Relaxed point defects in GaPZnS (Pmn21)

Each is one defect in a periodic cell, named by the atoms that it adds and removes. Nearby atoms may have rearranged, and its site needn't be the most stable one. Unless it was free, the lattice is the bulk crystal's, which may come from another functional.

One interstitial S atom (Ga12P12S13Zn12, charge -1, atomic moments summing to 0.7 μB), relaxed in r2SCAN:
49
Lattice="3.8322 -7.6755 5.43 3.8322 -7.6755 -5.43 7.6643 7.6755 0" pbc="T T T"
P 5.717 -6.71 -4.137
S 9.521 -2.862 -4.114
S 5.693 -2.873 -4.024
P 9.619 0.892 -4.019
Zn 9.204 -4.839 -2.88
Zn 5.429 -4.864 -2.785
Ga 5.74 -8.583 -2.739
Ga 9.608 -0.988 -2.677
Ga 5.735 -0.882 -2.743
Zn 9.499 2.797 -2.692
P 7.65 -8.696 -1.417
P 11.434 -8.603 -1.361
S 7.219 -4.918 -1.391
P 3.83 -0.988 -1.39
P 7.657 -1.024 -1.393
P 11.531 -1.013 -1.368
S 3.686 -4.796 -1.251
S 7.628 2.859 -1.275
S 12.333 -4.891 -0.956
S 9.894 -4.228 -0.879
Ga 7.628 -6.786 -0.06
Zn 7.869 -2.971 -0.088
Ga 7.647 -14.445 -0.015
Zn 7.618 -10.531 0.009
Zn 11.423 -10.483 -0.012
Ga 3.83 -6.799 -0.018
Zn 3.878 -2.826 0.037
Ga 3.809 0.898 -0.03
Ga 7.659 0.871 -0.014
Zn 7.647 4.836 0.01
Ga 11.539 -6.78 0.069
Zn 11.478 -2.788 0.124
P 5.745 -6.721 1.325
P 9.557 -6.66 1.306
P 5.72 0.956 1.297
P 9.583 0.958 1.31
S 1.925 -2.87 1.389
S 5.815 -2.895 1.383
S 5.764 -10.55 1.494
S 9.569 -2.764 1.648
Zn 9.776 2.831 2.615
Ga 5.741 -8.582 2.732
Zn 5.83 -4.841 2.695
Zn 9.562 -4.819 2.747
Ga 5.733 -0.932 2.68
Ga 9.545 -0.83 2.816
S 3.993 -4.803 4.118
P 11.489 -0.965 4.062
S 7.676 -4.794 4.153

One interstitial P atom (Ga12P13S12Zn12, charge +1), loosely relaxed in r2SCAN:
49
Lattice="3.8322 -7.6755 5.43 3.8322 -7.6755 -5.43 7.6643 7.6755 0" pbc="T T T"
P 5.69 -6.718 -4.149
S 9.624 -2.823 -4.061
Zn 5.578 -4.792 -2.89
Zn 9.727 -4.801 -2.865
Ga 5.683 -8.628 -2.818
Ga 9.585 -0.916 -2.697
Zn 9.595 2.814 -2.665
Ga 5.769 -1.013 -2.563
S 7.643 -4.529 -1.807
P 7.651 -8.717 -1.565
P 11.519 -0.998 -1.379
S 3.868 -4.807 -1.289
S 11.45 -4.793 -1.262
P 7.723 -1.069 -1.306
P 3.834 -1.033 -1.292
S 7.564 -12.393 -1.178
S 7.781 2.901 -1.185
Ga 7.649 -6.574 -0.896
Ga 7.58 -14.442 -0.011
Ga 3.9 -6.778 -0.014
Ga 11.425 -6.778 -0.006
Ga 3.828 0.905 0.018
Ga 7.739 0.865 -0.008
Zn 11.491 -10.477 0.063
Zn 7.574 -10.382 0.078
Zn 7.705 -2.998 0.067
Zn 3.825 -2.89 0.088
Zn 11.485 -2.829 0.065
Zn 7.706 4.874 0.053
P 7.709 -5.853 1.192
P 5.799 0.951 1.283
S 9.512 -10.47 1.363
P 13.346 -6.703 1.356
S 1.907 -2.95 1.444
S 5.761 -2.97 1.424
P 9.647 0.963 1.355
S 5.727 -10.554 1.478
S 9.614 -2.936 1.479
P 5.703 -6.708 1.589
P 9.67 -6.725 1.628
Ga 5.807 -0.966 2.607
Ga 9.584 -0.932 2.711
Ga 5.753 -8.663 2.834
Zn 9.547 2.791 2.797
Zn 5.635 -4.784 2.945
Zn 9.706 -4.779 2.957
P 7.646 -0.985 4.036
P 11.464 -0.986 4.067
S 7.666 -4.777 4.234

One interstitial P atom (Ga12P13S12Zn12, charge +3), loosely relaxed in r2SCAN:
49
Lattice="3.8322 -7.6755 5.43 3.8322 -7.6755 -5.43 7.6643 7.6755 0" pbc="T T T"
P 5.696 -6.725 -4.073
P 9.581 0.942 -4.065
S 5.749 -2.97 -4.007
S 9.591 -2.943 -3.984
Ga 5.741 -8.621 -2.724
Zn 5.75 -4.892 -2.659
Zn 9.606 -4.866 -2.659
Ga 5.895 -1.089 -2.707
Ga 9.611 -0.969 -2.732
Zn 9.593 2.776 -2.649
P 7.661 -8.736 -1.406
P 11.511 -1.05 -1.385
P 3.834 -0.973 -1.41
S 7.631 -12.492 -1.258
S 3.86 -4.819 -1.265
S 7.674 -4.791 -1.303
S 11.498 -4.817 -1.27
P 7.732 -1.032 -1.343
S 7.714 2.862 -1.244
Ga 7.67 -6.787 -0.192
Ga 3.7 -6.826 -0.079
Ga 11.6 -6.801 -0.073
Ga 7.642 -14.473 -0.013
Zn 11.499 -2.879 0.049
Ga 7.669 0.878 0
Zn 7.66 -10.539 0.058
Zn 11.528 -10.481 0.109
Zn 3.8 -2.956 0.111
Zn 7.692 -2.878 0.062
Zn 7.657 4.803 0.074
Ga 3.834 0.91 0.18
S 5.758 -10.647 1.433
P 5.773 -6.742 1.351
P 9.561 -6.744 1.367
S 1.908 -2.909 1.435
S 5.753 -2.887 1.396
S 9.599 -2.918 1.431
P 5.787 0.958 1.374
P 9.566 0.961 1.364
P 7.641 -6.821 2.632
Ga 5.593 -8.769 2.715
Ga 5.749 -0.941 2.714
Ga 9.563 -0.948 2.703
Zn 5.61 -4.752 2.761
Zn 9.72 -4.771 2.789
Zn 9.572 2.819 2.76
S 7.674 -4.828 4.139
P 7.65 -1.04 4.053
P 11.429 -1.033 4.085

One interstitial P atom (Ga12P13S12Zn12, charge -1), loosely relaxed in r2SCAN:
49
Lattice="3.8322 -7.6755 5.43 3.8322 -7.6755 -5.43 7.6643 7.6755 0" pbc="T T T"
P 5.84 -6.753 -4.098
P 9.666 0.962 -4.087
S 5.794 -2.9 -4.021
S 9.544 -2.906 -3.955
Ga 5.83 -0.911 -2.771
Ga 5.819 -8.652 -2.749
Zn 5.838 -4.872 -2.729
Zn 9.689 -4.892 -2.691
Ga 9.651 -0.91 -2.71
Zn 9.594 2.819 -2.747
S 3.855 -4.842 -1.456
P 3.871 -0.93 -1.495
P 7.771 -8.705 -1.429
P 7.726 -0.995 -1.41
P 11.574 -0.964 -1.385
P 11.673 -8.595 -1.283
S 7.755 -4.833 -1.337
S 11.617 -4.772 -1.31
S 7.699 2.861 -1.336
S 7.787 -12.561 -1.222
Zn 3.413 -2.828 -0.353
Zn 7.448 4.839 -0.074
Ga 7.744 -14.495 0.02
Zn 7.729 -10.546 -0.009
Zn 11.533 -10.501 0.041
Ga 7.723 -6.819 -0.049
Ga 3.893 -6.716 -0.04
Ga 11.609 -6.707 0.015
Zn 7.748 -2.871 -0.035
Zn 11.576 -2.82 0.01
Ga 7.729 0.892 -0.026
Ga 3.957 0.805 0.072
P 5.81 -6.655 1.29
P 9.648 -6.686 1.29
P 9.652 1.013 1.295
S 5.823 -10.563 1.399
S 1.568 -2.862 1.358
S 9.701 -2.879 1.41
P 5.876 0.902 1.375
S 4.335 -3.229 1.569
P 6.375 -2.973 1.777
Ga 5.787 -8.546 2.62
Zn 9.605 -4.853 2.724
Ga 9.654 -0.875 2.673
Zn 9.756 2.898 2.671
Ga 5.979 -0.951 2.794
Zn 5.99 -4.97 2.908
P 11.556 -0.978 3.99
S 7.865 -4.876 4.318

One interstitial P atom (Ga12P13S12Zn12, charge -3), loosely relaxed in r2SCAN:
49
Lattice="3.8322 -7.6755 5.43 3.8322 -7.6755 -5.43 7.6643 7.6755 0" pbc="T T T"
P 5.714 -6.721 -4.166
S 9.516 -2.82 -4.012
Zn 5.431 -4.848 -2.919
Ga 5.733 -8.552 -2.75
Ga 9.507 -0.804 -2.707
Zn 9.481 2.809 -2.702
Zn 9.533 -4.773 -2.644
Ga 5.962 -1.466 -2.361
S 6.889 -3.598 -1.835
P 7.627 -8.655 -1.455
P 11.448 -8.541 -1.365
S 11.836 -4.605 -1.434
P 11.485 -0.96 -1.434
S 3.692 -4.84 -1.288
P 3.853 -1.067 -1.323
S 7.644 2.939 -1.228
P 7.869 -0.919 -1.066
P 9.052 -5.219 -0.481
Zn 7.476 -10.535 -0.177
Ga 7.581 -14.433 0.01
Zn 11.392 -10.448 -0.002
Ga 3.857 -6.806 -0.008
Ga 11.075 -6.538 -0.041
Zn 11.476 -2.82 0.005
Ga 3.866 0.877 -0.019
Zn 7.925 -3.046 0.149
Zn 3.879 -2.897 0.06
Ga 7.735 1.022 0.092
Zn 7.61 4.895 0.077
Ga 7.831 -6.987 0.195
S 9.336 -10.628 1.07
P 13.258 -6.646 1.249
P 5.796 -6.735 1.322
P 5.755 1.041 1.345
S 5.726 -10.545 1.427
S 5.814 -2.9 1.449
S 1.938 -2.845 1.386
P 9.667 1.015 1.39
P 9.647 -7.246 1.725
S 9.741 -2.883 1.658
Ga 5.779 -8.595 2.746
Zn 9.608 -5.118 2.716
Zn 5.852 -4.874 2.723
Ga 5.749 -0.896 2.689
Zn 9.794 2.9 2.679
Ga 9.583 -0.86 2.792
S 3.945 -4.854 4.084
S 7.721 -4.807 4.141
P 11.508 -0.956 4.082

One interstitial P atom (Ga12P13S12Zn12, charge +2, atomic moments summing to 0.6 μB), loosely relaxed in r2SCAN:
49
Lattice="3.8322 -7.6755 5.43 3.8322 -7.6755 -5.43 7.6643 7.6755 0" pbc="T T T"
P 5.708 -6.717 -4.127
S 5.723 -2.851 -4.041
S 9.623 -2.847 -4.037
Ga 5.698 -8.622 -2.798
Zn 5.647 -4.826 -2.815
Zn 9.677 -4.819 -2.814
Ga 9.58 -0.913 -2.72
Zn 9.59 2.818 -2.678
Ga 5.737 -1.012 -2.623
S 7.661 -4.673 -1.594
P 7.656 -8.775 -1.502
P 7.693 -1.028 -1.362
P 11.511 -0.986 -1.388
S 3.855 -4.777 -1.299
S 11.477 -4.756 -1.297
P 3.832 -1.014 -1.324
S 7.594 -12.456 -1.217
S 7.742 2.876 -1.227
Ga 7.628 -6.716 -0.62
Ga 3.809 -6.74 -0.076
Ga 11.513 -6.725 -0.082
Ga 7.612 -14.474 -0.007
Zn 7.686 -2.9 0.045
Ga 3.823 0.894 0.024
Ga 7.702 0.863 -0.005
Zn 7.697 4.859 0.037
Zn 7.617 -10.487 0.09
Zn 11.515 -10.45 0.08
Zn 3.825 -2.861 0.074
Zn 11.487 -2.815 0.05
P 13.366 -6.697 1.344
P 5.778 0.96 1.299
P 9.621 0.979 1.347
S 5.73 -10.576 1.448
P 9.595 -6.762 1.441
S 1.913 -2.927 1.426
S 5.756 -2.933 1.416
S 9.602 -2.91 1.448
P 5.755 -6.747 1.45
P 7.692 -5.691 1.459
Ga 5.793 -0.94 2.639
Ga 9.586 -0.916 2.701
Ga 5.767 -8.685 2.789
Zn 9.565 2.822 2.761
Zn 5.633 -4.749 2.907
Zn 9.69 -4.738 2.924
P 7.654 -0.977 4.036
P 11.481 -0.992 4.037
S 7.663 -4.767 4.251

One interstitial Zn atom (Ga12P12S12Zn13, charge +2), relaxed in r2SCAN:
49
Lattice="3.8322 -7.6755 5.43 3.8322 -7.6755 -5.43 7.6643 7.6755 0" pbc="T T T"
P 5.73 -6.699 -4.105
S 5.744 -2.913 -4.008
S 9.57 -2.889 -4.019
Ga 9.573 -0.886 -2.853
Ga 5.821 -8.616 -2.789
Ga 5.656 -0.941 -2.789
Zn 5.734 -4.861 -2.688
Zn 9.55 -4.831 -2.694
Zn 9.568 2.845 -2.693
P 7.663 -8.674 -1.387
P 3.813 -0.986 -1.385
P 7.64 -0.951 -1.418
P 11.503 -0.959 -1.428
S 7.666 -12.476 -1.302
S 3.82 -4.761 -1.314
S 7.65 -4.797 -1.304
S 11.474 -4.802 -1.321
S 7.652 2.926 -1.316
Ga 7.661 -14.436 -0.017
Zn 7.675 -10.525 0.018
Zn 11.479 -10.507 0.037
Ga 7.653 -6.773 -0.026
Ga 11.478 -6.765 -0.019
Ga 3.897 -6.68 -0.038
Zn 7.497 -2.898 -0.006
Zn 11.601 -2.906 0.015
Zn 3.802 -2.83 0.027
Zn 9.573 -1.06 0.006
Ga 3.803 0.913 -0.024
Ga 7.566 1.003 -0.029
Zn 7.645 4.855 0.038
P 5.76 -6.688 1.328
P 9.572 -6.703 1.315
P 13.4 -6.647 1.291
P 5.704 0.994 1.331
P 9.563 0.968 1.311
S 5.774 -10.555 1.421
S 1.898 -2.925 1.417
S 5.698 -2.885 1.433
S 9.569 -2.917 1.441
Ga 5.744 -8.582 2.69
Zn 5.736 -4.844 2.742
Ga 5.731 -0.904 2.692
Zn 9.535 -4.951 2.821
Ga 9.57 -0.906 2.843
Zn 9.579 2.866 2.801
S 7.634 -4.78 4.148
P 7.619 -0.984 4.057
P 11.52 -0.98 4.055

One interstitial Ga atom (Ga13P12S12Zn12, charge +3), loosely relaxed in r2SCAN:
49
Lattice="3.8322 -7.6755 5.43 3.8322 -7.6755 -5.43 7.6643 7.6755 0" pbc="T T T"
P 5.723 -6.709 -4.092
S 5.747 -2.922 -4.001
S 9.568 -2.887 -4.02
Ga 9.568 -0.875 -2.896
Ga 5.854 -8.639 -2.806
Ga 5.619 -0.953 -2.813
Zn 5.736 -4.869 -2.682
Zn 9.541 -4.823 -2.696
Zn 9.567 2.849 -2.696
P 7.665 -8.681 -1.382
P 11.438 -8.661 -1.366
P 3.812 -0.985 -1.375
P 7.663 -0.935 -1.392
P 11.478 -0.947 -1.422
S 7.683 -12.482 -1.299
S 7.652 -4.803 -1.304
S 11.479 -4.814 -1.343
S 3.818 -4.75 -1.322
S 7.65 2.942 -1.325
Ga 7.664 -14.438 -0.014
Zn 7.684 -10.533 0.02
Zn 11.477 -10.508 0.042
Ga 7.651 -6.776 -0.027
Ga 11.478 -6.766 -0.022
Ga 3.93 -6.644 -0.045
Zn 7.448 -2.928 -0.01
Zn 11.649 -2.945 -0.001
Zn 3.802 -2.832 0.027
Ga 9.575 -1.055 -0.006
Ga 3.793 0.919 -0.025
Ga 7.534 1.046 -0.021
Zn 7.641 4.857 0.043
P 5.771 -6.685 1.336
P 9.576 -6.703 1.315
P 13.399 -6.63 1.278
P 9.562 0.934 1.29
P 5.684 1.002 1.337
S 5.784 -10.551 1.42
S 1.897 -2.944 1.413
S 5.684 -2.879 1.44
S 9.568 -2.894 1.412
Ga 5.746 -8.583 2.687
Zn 5.745 -4.838 2.741
Ga 5.726 -0.897 2.689
Zn 9.528 -4.985 2.846
Zn 9.605 2.891 2.832
Ga 9.568 -0.912 2.895
P 11.533 -0.982 4.063
S 7.633 -4.773 4.151

One interstitial Ga atom (Ga13P12S12Zn12, charge +1), relaxed in r2SCAN:
49
Lattice="3.8322 -7.6755 5.43 3.8322 -7.6755 -5.43 7.6643 7.6755 0" pbc="T T T"
P 5.749 -6.687 -4.113
S 5.761 -2.869 -4.013
S 9.582 -2.863 -4.023
Ga 9.599 -0.894 -2.754
Ga 5.738 -8.576 -2.75
Zn 5.724 -4.836 -2.723
Zn 9.597 -4.82 -2.726
Ga 5.739 -0.911 -2.729
Zn 9.64 2.843 -2.704
P 7.662 -8.72 -1.433
S 7.661 -4.809 -1.389
P 3.825 -0.957 -1.411
P 11.499 -0.966 -1.412
P 7.676 -0.919 -1.431
S 3.854 -4.763 -1.298
S 11.473 -4.763 -1.295
S 7.576 -12.457 -1.238
S 7.791 2.919 -1.23
Ga 7.655 -6.863 -0.109
Ga 3.794 -6.75 -0.05
Zn 7.65 -2.745 -0.077
Ga 7.663 -14.459 0.005
Zn 11.5 -10.472 0.033
Ga 11.524 -6.752 -0.049
Zn 3.755 -2.794 -0.005
Zn 11.552 -2.8 0.01
Ga 3.833 0.904 -0.001
Ga 7.68 0.915 0.007
Zn 7.673 -10.496 0.064
Zn 7.664 4.897 0.052
P 5.713 -6.71 1.296
P 9.606 -6.705 1.3
P 13.414 -6.678 1.319
P 5.758 1.001 1.309
P 9.587 1.012 1.332
S 5.769 -10.548 1.428
S 1.898 -2.874 1.428
S 5.658 -2.809 1.386
S 9.684 -2.82 1.429
Ga 7.686 -4.749 1.502
Ga 5.74 -8.582 2.706
Ga 5.758 -0.868 2.695
Ga 9.605 -0.86 2.712
Zn 9.522 2.854 2.743
Zn 9.826 -4.853 2.846
Zn 5.499 -4.835 2.777
P 7.672 -0.971 4.021
P 11.502 -0.962 4.042
S 7.688 -4.78 4.189

One interstitial Ga atom (Ga13P12S12Zn12, charge +2, atomic moments summing to 0.7 μB), relaxed in r2SCAN:
49
Lattice="3.8322 -7.6755 5.43 3.8322 -7.6755 -5.43 7.6643 7.6755 0" pbc="T T T"
P 5.736 -6.686 -4.113
S 5.735 -2.906 -4.013
S 9.567 -2.901 -4.039
Ga 9.568 -0.902 -2.873
Ga 5.825 -8.596 -2.795
Ga 5.646 -0.933 -2.798
Zn 5.731 -4.852 -2.698
Zn 9.546 -4.829 -2.697
Zn 9.571 2.834 -2.689
P 7.663 -8.667 -1.39
P 11.44 -8.66 -1.367
P 3.806 -0.986 -1.385
P 7.63 -0.965 -1.423
P 11.51 -0.972 -1.433
S 7.67 -12.468 -1.298
S 3.826 -4.755 -1.318
S 7.644 -4.801 -1.315
S 11.474 -4.81 -1.328
S 7.658 2.925 -1.312
Ga 7.665 -14.43 -0.02
Zn 7.678 -10.517 0.015
Zn 11.467 -10.513 0.035
Ga 7.655 -6.77 -0.032
Ga 11.474 -6.766 -0.014
Ga 3.913 -6.668 -0.04
Zn 7.478 -2.92 -0.001
Zn 11.63 -2.93 0.008
Zn 3.8 -2.827 0.028
Ga 9.572 -1.064 0.004
Ga 3.802 0.916 -0.032
Ga 7.56 1.008 -0.025
Zn 7.653 4.853 0.04
P 5.769 -6.684 1.332
P 9.564 -6.695 1.311
P 13.402 -6.652 1.287
P 5.697 0.997 1.329
P 9.569 0.979 1.323
S 5.781 -10.561 1.429
S 1.901 -2.915 1.421
S 5.691 -2.883 1.441
S 9.565 -2.945 1.469
Ga 5.742 -8.581 2.692
Zn 5.738 -4.843 2.747
Ga 5.728 -0.897 2.691
Zn 9.54 -4.963 2.833
Zn 9.591 2.884 2.806
Ga 9.566 -0.901 2.873
S 7.635 -4.78 4.146
P 11.522 -0.98 4.062

S in place of one P atom (Ga12P11S13Zn12, charge +1), loosely relaxed in r2SCAN:
48
Lattice="3.8322 -7.6755 5.43 3.8322 -7.6755 -5.43 7.6643 7.6755 0" pbc="T T T"
P 5.734 -6.7 -4.132
S 5.74 -2.891 -4.015
S 9.584 -2.9 -4.026
Ga 5.826 -0.91 -2.801
Ga 9.586 -0.917 -2.757
Ga 5.746 -8.587 -2.746
Zn 5.759 -4.855 -2.697
Zn 9.587 -4.846 -2.694
Zn 9.576 2.822 -2.692
P 7.665 -8.664 -1.421
S 3.831 -0.973 -1.433
P 7.67 -0.995 -1.399
P 11.496 -0.988 -1.411
S 7.661 -12.459 -1.308
S 3.846 -4.783 -1.315
S 7.672 -4.8 -1.312
S 11.499 -4.786 -1.3
S 7.668 2.889 -1.307
Ga 7.648 -14.433 -0.038
Zn 7.666 -10.5 0.004
Zn 11.502 -10.501 0.019
Ga 3.823 -6.775 -0.028
Ga 7.661 -6.777 -0.047
Ga 11.498 -6.773 -0.031
Zn 3.827 -2.886 0.047
Zn 7.675 -2.851 0.012
Zn 11.49 -2.83 0.021
Ga 7.67 0.913 -0.042
Ga 3.831 0.974 0.024
Zn 7.656 4.837 0.018
P 5.757 -6.673 1.301
P 9.567 -6.682 1.304
P 13.409 -6.692 1.31
P 5.762 0.976 1.303
P 9.576 0.985 1.308
S 5.77 -10.563 1.421
S 1.918 -2.882 1.396
S 5.748 -2.884 1.386
S 9.582 -2.9 1.408
Ga 5.672 -8.579 2.627
Zn 5.724 -4.834 2.729
Zn 9.587 -4.843 2.739
Ga 5.752 -0.915 2.683
Ga 9.582 -0.915 2.672
Zn 9.574 2.829 2.732
P 7.668 -0.988 4.018
P 11.494 -0.986 4.032
S 7.659 -4.798 4.116

S in place of one Zn atom (Ga12P12S13Zn11, charge +2), loosely relaxed in r2SCAN:
48
Lattice="3.8322 -7.6755 5.43 3.8322 -7.6755 -5.43 7.6643 7.6755 0" pbc="T T T"
P 5.728 -6.709 -4.121
S 5.779 -2.901 -4.074
S 9.562 -2.893 -4.001
Zn 5.874 -4.823 -2.772
Ga 5.872 -0.956 -2.824
Ga 9.561 -0.907 -2.77
Zn 9.421 2.864 -2.798
Ga 5.723 -8.561 -2.71
Zn 9.566 -4.847 -2.691
S 3.811 -4.682 -1.454
P 3.854 -1.109 -1.478
P 7.664 -8.648 -1.404
P 7.682 -0.992 -1.379
P 11.458 -0.922 -1.391
S 7.662 -12.46 -1.305
S 7.667 -4.78 -1.284
S 11.457 -4.792 -1.282
S 7.652 2.903 -1.298
S 3.84 -2.863 -0.261
Ga 7.655 -14.432 -0.05
Zn 11.532 -10.567 -0.019
Zn 7.68 -10.505 -0.017
Ga 7.663 -6.766 -0.037
Ga 11.485 -6.768 -0.026
Zn 7.737 -2.83 0.048
Zn 11.467 -2.816 -0.004
Ga 7.667 0.922 -0.041
Zn 7.595 4.858 0.011
Ga 3.811 -6.775 0.061
Ga 3.848 0.855 0.07
S 5.749 -10.551 1.345
P 5.773 -6.666 1.337
P 9.571 -6.694 1.324
P 13.416 -6.695 1.304
P 5.779 0.969 1.332
P 9.552 1.018 1.337
S 9.632 -2.891 1.43
S 1.68 -2.86 1.545
S 5.975 -2.869 1.559
Ga 5.648 -8.624 2.614
Zn 9.582 -4.845 2.743
Ga 5.77 -0.895 2.737
Ga 9.579 -0.905 2.679
Zn 5.755 -4.842 2.783
Zn 9.55 2.841 2.784
P 11.482 -0.981 4.026
S 7.689 -4.895 4.147
P 7.694 -1.002 4.059

S in place of one Zn atom (Ga12P12S13Zn11, charge +1, atomic moments summing to 0.7 μB), loosely relaxed in r2SCAN:
48
Lattice="3.8322 -7.6755 5.43 3.8322 -7.6755 -5.43 7.6643 7.6755 0" pbc="T T T"
P 5.743 -6.739 -4.132
S 5.778 -2.9 -4.072
S 9.562 -2.89 -3.995
Zn 5.875 -4.847 -2.792
Ga 5.854 -0.939 -2.821
Zn 9.416 2.865 -2.795
Ga 5.734 -8.581 -2.696
Zn 9.558 -4.852 -2.693
Ga 9.567 -0.903 -2.739
P 3.835 -1.083 -1.56
S 3.802 -4.711 -1.535
P 7.669 -8.646 -1.394
P 7.67 -1.001 -1.379
P 11.47 -0.907 -1.387
S 7.659 -12.464 -1.291
S 7.657 -4.775 -1.283
S 11.453 -4.787 -1.28
S 7.65 2.907 -1.284
S 3.908 -2.88 -0.398
Ga 7.654 -14.436 -0.038
Zn 11.535 -10.562 -0.013
Zn 7.672 -10.501 -0.005
Ga 7.661 -6.766 -0.029
Ga 11.502 -6.762 -0.016
Ga 3.796 -6.744 0.045
Zn 11.46 -2.801 -0.011
Ga 3.855 0.811 0.045
Ga 7.655 0.913 -0.034
Zn 7.694 -2.827 0.08
Zn 7.635 4.862 0.055
S 5.728 -10.547 1.344
P 9.582 -6.684 1.313
P 13.412 -6.695 1.315
P 5.749 -6.641 1.319
P 5.768 0.949 1.338
P 9.546 1.022 1.34
S 9.625 -2.884 1.434
S 1.722 -2.867 1.568
S 5.965 -2.877 1.611
Ga 5.642 -8.598 2.603
Zn 9.581 -4.844 2.745
Ga 9.578 -0.9 2.693
Zn 5.761 -4.839 2.798
Ga 5.789 -0.911 2.755
Zn 9.543 2.849 2.787
P 11.486 -0.987 4.034
P 7.699 -0.985 4.072
S 7.694 -4.908 4.162

S in place of one Ga atom (Ga11P12S13Zn12, charge +3), loosely relaxed in r2SCAN:
48
Lattice="3.8322 -7.6755 5.43 3.8322 -7.6755 -5.43 7.6643 7.6755 0" pbc="T T T"
P 5.654 -6.744 -4.157
P 9.657 0.893 -4.115
S 5.743 -2.872 -4.042
S 9.58 -2.939 -4.044
Ga 5.766 -0.904 -2.769
Ga 5.702 -8.678 -2.732
Zn 9.598 -4.865 -2.674
Zn 5.691 -4.79 -2.711
Ga 9.619 -1.051 -2.7
Zn 9.648 2.862 -2.688
S 7.691 -12.215 -1.374
P 7.651 -8.623 -1.445
S 7.652 -4.805 -1.359
P 3.866 -1.002 -1.417
P 7.671 -0.972 -1.429
P 11.504 -1.019 -1.372
S 3.846 -4.814 -1.298
S 11.529 -4.784 -1.304
S 7.69 2.872 -1.343
Ga 11.499 -6.774 -0.094
Ga 3.824 0.909 -0.118
S 7.644 -14.621 0.048
Zn 11.48 -10.534 0.009
Ga 3.827 -6.78 -0.015
Ga 7.682 -6.738 -0.002
Zn 7.686 -2.85 0.007
Zn 3.856 -2.841 -0.007
Ga 7.647 0.909 -0.019
Zn 7.632 -10.421 0.089
Zn 11.498 -2.859 0.058
Zn 7.67 4.727 0.08
P 5.744 -6.657 1.322
P 9.629 -6.673 1.312
P 5.702 0.997 1.299
P 9.585 1.013 1.326
S 1.939 -2.894 1.366
S 5.763 -2.85 1.359
S 9.598 -2.865 1.431
S 5.721 -10.523 1.467
Ga 5.811 -8.516 2.704
Zn 5.739 -4.772 2.712
Zn 9.574 -4.829 2.734
Ga 5.741 -0.911 2.655
Ga 9.505 -0.875 2.675
Zn 9.615 2.869 2.743
P 7.636 -1.007 4.026
S 7.657 -4.792 4.107
P 11.49 -0.986 4.124

S in place of one Ga atom (Ga11P12S13Zn12, charge +1), loosely relaxed in r2SCAN:
48
Lattice="3.8322 -7.6755 5.43 3.8322 -7.6755 -5.43 7.6643 7.6755 0" pbc="T T T"
P 5.664 -6.818 -4.13
P 9.673 0.868 -4.128
S 5.728 -2.877 -4.042
S 9.575 -2.947 -4.024
Ga 5.77 -0.907 -2.767
Ga 5.732 -8.686 -2.696
Zn 9.557 -4.878 -2.67
Zn 5.67 -4.827 -2.745
Ga 9.616 -1.014 -2.713
Zn 9.676 2.84 -2.739
S 7.652 -12.111 -1.425
P 7.66 -8.535 -1.421
P 3.857 -1.004 -1.424
P 7.679 -0.969 -1.43
P 11.499 -1.023 -1.362
S 7.72 2.833 -1.369
S 3.841 -4.812 -1.291
S 11.501 -4.788 -1.311
S 7.617 -4.749 -1.338
Ga 11.518 -6.77 -0.084
Ga 3.815 0.901 -0.102
S 7.688 -14.7 0.038
Zn 11.48 -10.528 0.018
Zn 7.637 -10.364 -0.002
Ga 3.833 -6.789 -0.001
Ga 7.662 -6.686 -0.022
Zn 3.855 -2.833 0.018
Zn 7.696 -2.793 0.004
Ga 7.664 0.897 -0.027
Zn 11.502 -2.866 0.058
Zn 7.669 4.681 0.066
P 9.622 -6.674 1.304
P 5.743 -6.635 1.346
P 5.711 0.995 1.287
P 9.582 1.009 1.339
S 1.921 -2.897 1.372
S 5.784 -2.838 1.358
S 5.743 -10.521 1.452
S 9.606 -2.872 1.451
Ga 5.782 -8.527 2.704
Zn 9.579 -4.848 2.744
Zn 5.675 -4.746 2.74
Ga 5.735 -0.896 2.658
Ga 9.546 -0.875 2.704
Zn 9.631 2.875 2.756
P 7.641 -1.001 4.024
S 7.654 -4.79 4.112
P 11.496 -1.101 4.133

S in place of one Ga atom (Ga11P12S13Zn12, charge +2, atomic moments summing to 0.7 μB), loosely relaxed in r2SCAN:
48
Lattice="3.8322 -7.6755 5.43 3.8322 -7.6755 -5.43 7.6643 7.6755 0" pbc="T T T"
P 5.659 -6.778 -4.149
P 9.657 0.887 -4.121
S 5.741 -2.879 -4.036
S 9.581 -2.937 -4.026
Ga 5.771 -0.905 -2.763
Ga 5.718 -8.674 -2.71
Zn 9.574 -4.872 -2.676
Zn 5.68 -4.813 -2.722
Ga 9.612 -1.021 -2.708
Zn 9.652 2.848 -2.709
S 7.671 -12.152 -1.433
P 7.662 -8.605 -1.432
P 3.863 -1.003 -1.416
P 7.674 -0.976 -1.422
P 11.498 -1.02 -1.37
S 3.839 -4.814 -1.295
S 7.633 -4.793 -1.344
S 11.507 -4.784 -1.303
S 7.699 2.867 -1.349
Ga 11.507 -6.773 -0.091
Ga 3.825 0.908 -0.112
S 7.666 -14.623 0.036
Zn 11.49 -10.527 0.019
Ga 3.827 -6.788 -0.014
Ga 7.677 -6.732 -0.015
Zn 3.853 -2.84 0.006
Zn 7.696 -2.83 0.004
Ga 7.655 0.906 -0.03
Zn 7.634 -10.401 0.07
Zn 11.493 -2.857 0.056
Zn 7.671 4.728 0.074
P 5.744 -6.657 1.325
P 9.626 -6.679 1.308
P 5.708 0.995 1.291
P 9.581 1 1.328
S 1.934 -2.894 1.383
S 9.605 -2.868 1.449
S 5.773 -2.849 1.359
S 5.725 -10.526 1.464
Ga 5.801 -8.521 2.705
Zn 5.74 -4.772 2.704
Zn 9.578 -4.841 2.737
Ga 5.744 -0.903 2.653
Ga 9.526 -0.874 2.697
Zn 9.588 2.858 2.732
P 7.637 -1.005 4.027
S 7.658 -4.786 4.112
P 11.498 -1.022 4.13
